Relaxed structures from a DFT study of one Sb atom on free-standing pristine monolayer InSe

They can include metastable forms and reference structures, such as a clean host or a free molecule. Learned potentials proposed many of the starting structures, and made any amorphous part.

A slab (In32SbSe32, net moment 1 μB), relaxed in r2SCAN+rVV10:
65
Lattice="16.0297 0 0 -8.0149 13.8821 0 0 0 19" pbc="T T F"
Se 9.98 1.129 6.079
Se 7.964 4.657 6.129
Se 11.97 4.662 6.085
Se -2.003 8.103 6.114
Se 9.968 8.129 6.141
Se 5.947 1.15 6.236
Se 14.027 1.175 6.246
Se 1.999 8.076 6.189
Se 6.004 8.112 6.217
Se -0.004 11.555 6.177
Se 4.016 11.568 6.189
Se 1.957 1.173 6.325
Se -0.016 4.577 6.252
Se 3.984 4.588 6.259
Se -4.042 11.596 6.259
Se 8.048 11.622 6.297
In 8.017 2.332 7.373
In 11.943 2.349 7.357
In -2.061 5.792 7.396
In 9.977 5.806 7.4
In -4.02 9.217 7.407
In -0.016 9.235 7.447
In 1.998 12.736 7.437
In 1.979 5.781 7.497
In 5.993 5.789 7.481
In 3.986 9.257 7.475
In 8.007 9.272 7.499
In -1.988 12.705 7.489
In 5.984 12.737 7.509
In -0.047 2.313 7.63
In 3.976 2.298 7.574
In -5.995 12.763 7.614
In 8.064 2.341 10.142
In 11.841 2.383 10.124
In -2.077 5.796 10.17
In 9.955 5.824 10.19
In -3.983 9.142 10.177
In -0.003 9.213 10.239
In 2.017 12.733 10.23
In 1.963 5.769 10.274
In 5.98 5.793 10.27
In 3.988 9.252 10.259
In 8.012 9.315 10.288
In -1.936 12.67 10.267
In 5.975 12.76 10.286
In -0.098 2.278 10.434
In 4.106 2.286 10.376
In -5.855 12.684 10.42
Se 6.201 1.128 11.497
Se 9.967 1.167 11.49
Se 13.699 1.194 11.489
Se 7.998 4.62 11.487
Se -0.11 4.724 11.507
Se 11.945 4.657 11.455
Se -2.005 8.053 11.505
Se 2 8.082 11.537
Se 6.006 8.117 11.534
Se 10.009 8.106 11.508
Se -3.864 11.364 11.525
Se 0.061 11.52 11.522
Se 3.993 11.556 11.537
Se 3.976 4.628 11.576
Se 8.023 11.653 11.58
Se 3.037 0.639 12.167
Sb 0.684 1.326 12.921

A slab (In32SbSe32, net moment 1 μB), relaxed in r2SCAN+rVV10:
65
Lattice="16.0297 0 0 -8.0149 13.8821 0 0 0 19" pbc="T T F"
Se 2.332 0.985 6.32
Se 6.185 1.095 6.737
Se 0.012 4.807 6.706
Se -3.889 11.475 6.738
Se 8.052 4.628 6.844
Se 4.018 4.676 6.771
Se 6.031 8.119 6.829
Se 10.138 1.162 6.943
Se 14.036 1.17 6.942
Se -1.964 8.052 6.901
Se 2.04 8.106 6.897
Se 10.042 8.096 6.866
Se 0.083 11.541 6.873
Se 4.039 11.588 6.886
Se 7.988 11.6 6.926
Se 12.058 4.604 7.021
In 0.357 2.352 7.387
In 4.107 2.261 7.835
In -5.891 12.721 7.962
In 8.082 2.308 8.115
In 2.03 5.781 8.135
In 6.032 5.798 8.084
In -3.97 9.242 8.133
In 8.03 9.249 8.136
In 4.05 9.277 8.149
In -1.958 12.687 8.076
In 10.008 5.804 8.179
In 0.024 9.244 8.167
In 2.05 12.719 8.194
In 12.087 2.322 8.346
In -1.963 5.771 8.258
In 5.998 12.734 8.274
Sb 0.274 1.057 9.808
In 4.071 2.313 10.618
In -5.809 12.531 10.781
In 7.935 2.316 10.893
In 1.918 5.714 10.929
In 5.978 5.806 10.871
In -4.007 9.242 10.927
In 3.998 9.266 10.932
In 7.98 9.27 10.917
In -1.982 12.687 10.875
In 9.935 5.829 10.959
In -0.008 9.235 10.952
In 2.003 12.704 10.986
In 11.81 2.29 11.14
In -2.048 5.843 11.058
In 5.943 12.837 11.077
In -1.175 2.889 11.19
Se 2.008 1.147 11.76
Se 5.909 1.146 12.093
Se 3.989 4.534 12.053
Se 8.09 11.627 12.099
Se 7.934 4.625 12.186
Se 2.01 8.05 12.171
Se 5.996 8.088 12.197
Se 9.987 8.146 12.213
Se -0.016 11.548 12.215
Se 9.787 1.114 12.305
Se 11.901 4.701 12.293
Se -2.033 8.165 12.277
Se -3.91 11.516 12.257
Se 3.964 11.513 12.294
Se -0.01 4.847 12.507
Se 13.593 1.049 12.68

A slab (In32SbSe32, net moment 1 μB), relaxed in r2SCAN+rVV10:
65
Lattice="16.0297 0 0 -8.0149 13.8821 0 0 0 19" pbc="T T F"
Sb -0.687 1.33 6.082
Se 12.985 0.636 6.819
Se 12.052 4.626 7.42
Se 8.005 11.652 7.418
Se 9.822 1.127 7.5
Se 2.321 1.195 7.509
Se 6.057 1.166 7.509
Se 8.028 4.62 7.509
Se 0.11 4.721 7.493
Se 4.081 4.657 7.546
Se -2.002 8.082 7.46
Se 2.002 8.054 7.494
Se 6.016 8.105 7.489
Se 10.021 8.116 7.461
Se 3.859 11.364 7.475
Se -0.066 11.519 7.474
Se -3.996 11.557 7.461
In 0.088 2.278 8.572
In 11.922 2.281 8.616
In 5.853 12.69 8.57
In -1.965 5.768 8.722
In 10.047 5.791 8.725
In -3.992 9.251 8.737
In 8.014 9.313 8.708
In 1.931 12.669 8.731
In -5.978 12.76 8.712
In 2.074 5.798 8.83
In 6.073 5.823 8.808
In 3.98 9.142 8.822
In -0.001 9.213 8.759
In -2.02 12.731 8.769
In 7.96 2.342 8.855
In 4.181 2.382 8.874
In 0.046 2.315 11.375
In 12.053 2.296 11.417
In 5.993 12.766 11.377
In -1.981 5.781 11.499
In 10.034 5.789 11.513
In -3.989 9.257 11.521
In 8.02 9.272 11.497
In -5.987 12.737 11.489
In 1.983 12.705 11.508
In 4.083 2.349 11.641
In 8.01 2.333 11.624
In 2.059 5.793 11.604
In 6.05 5.806 11.599
In 0.013 9.236 11.551
In 4.018 9.218 11.592
In -2 12.735 11.562
Se 14.068 1.172 12.672
Se 0.013 4.581 12.749
Se 12.043 4.586 12.733
Se 4.042 11.599 12.735
Se 7.977 11.623 12.697
Se 2 1.173 12.755
Se 10.081 1.151 12.758
Se -2.003 8.076 12.808
Se 10.023 8.111 12.778
Se -4.019 11.567 12.807
Se 0.002 11.555 12.823
Se 6.047 1.13 12.918
Se 4.058 4.661 12.914
Se 8.065 4.657 12.869
Se 2.001 8.105 12.885
Se 6.06 8.129 12.857
